Relaxed structures: Zn0.125Mg0.875S0.5Se0.5/Zn0.125Cd0.875S on InP(001)

Each layer is strained to the substrate's lattice, and an alloy is one quasirandom cell.

A superlattice of the two layers (Cd20Mg21S38Se10Zn7), relaxed in r2SCAN:
96
Lattice="8.3226 0 0 0 8.3226 0 0 0 33.7018" pbc="T T T"
Mg 4.243 4.134 0.608
Mg 4.185 0.007 0.71
Mg 8.243 4.129 0.696
Zn 8.289 0.028 0.775
S 2.036 0.02 1.995
Se 2.105 4.134 2.034
S 6.275 8.321 2.046
S 6.216 4.158 2.066
Mg 6.194 2.072 3.37
Mg 6.247 6.246 3.382
Mg 2.067 6.315 3.413
Mg 2.118 1.999 3.453
S 4.172 6.27 4.73
S 4.188 2.05 4.798
Se 8.284 2.056 4.847
S 8.305 6.261 4.753
Mg 4.17 4.185 6.075
Mg 4.234 8.292 6.146
Mg 8.306 4.258 6.171
Mg 8.24 8.217 6.24
Se 2.102 4.187 7.597
Se 6.212 4.246 7.65
S 6.205 8.242 7.632
Se 2.105 8.301 7.577
Mg 6.234 2.002 8.973
Mg 2.079 2.072 9.041
Zn 6.164 6.325 9.035
Mg 2.152 6.257 9.099
S 4.239 6.264 10.419
Se 8.238 6.316 10.422
Se 8.295 2.016 10.502
Se 4.181 2.08 10.494
Mg 8.235 4.191 11.873
Mg 4.252 4.26 11.852
Mg 4.176 8.243 11.874
Zn 8.299 8.296 11.904
Se 2.077 4.231 13.247
S 2.026 8.272 13.155
S 6.288 8.289 13.182
S 6.246 4.209 13.293
Mg 2.108 1.997 14.521
Mg 6.216 2.051 14.496
Mg 6.283 6.294 14.628
Mg 2.033 6.352 14.704
S 4.172 2.047 15.836
S 4.187 6.278 15.918
Se 8.313 1.956 15.969
S 8.286 6.382 16.072
Cd 4.2 4.13 17.314
Cd 4.21 0.034 17.402
Cd 8.298 4.181 17.398
Zn 8.292 8.308 17.459
S 1.985 -0.001 18.702
S 6.351 0.11 18.83
S 2.113 4.164 18.769
S 6.224 4.035 18.883
Cd 2.076 2.065 20.197
Zn 6.269 2.063 20.2
Cd 6.25 6.244 20.19
Cd 2.084 6.26 20.194
S 4.288 2.066 21.531
S 8.214 2.082 21.555
S 0.006 6.234 21.654
S 4.167 6.24 21.651
Cd 4.186 0.026 23.072
Cd 8.309 0.023 23.066
Cd 4.188 4.121 23.08
Cd 8.311 4.13 23.081
S 2.084 0.005 24.524
S 2.079 4.154 24.553
S 6.257 4.158 24.588
S 6.249 8.319 24.559
Cd 2.062 2.065 26.022
Cd 6.269 2.062 26.037
Cd 2.058 6.258 26.036
Cd 6.265 6.254 26.045
S 0.008 1.97 27.537
S 4.162 2.093 27.455
S 4.167 6.224 27.492
S 8.314 6.355 27.576
Cd 4.18 0.016 28.914
Zn 8.307 0.025 28.882
Cd 8.307 4.142 28.904
Cd 4.196 4.138 28.965
S 1.953 0.001 30.193
S 6.371 0.115 30.266
S 6.275 4.035 30.448
S 2.069 4.159 30.358
Cd 2.037 2.024 31.741
Zn 6.288 2.009 31.704
Cd 2.027 6.298 31.732
Cd 6.296 6.302 31.682
S 4.294 2.028 33.003
S 8.193 1.989 33.125
S 4.177 6.269 33.1
S 8.305 6.321 33.243
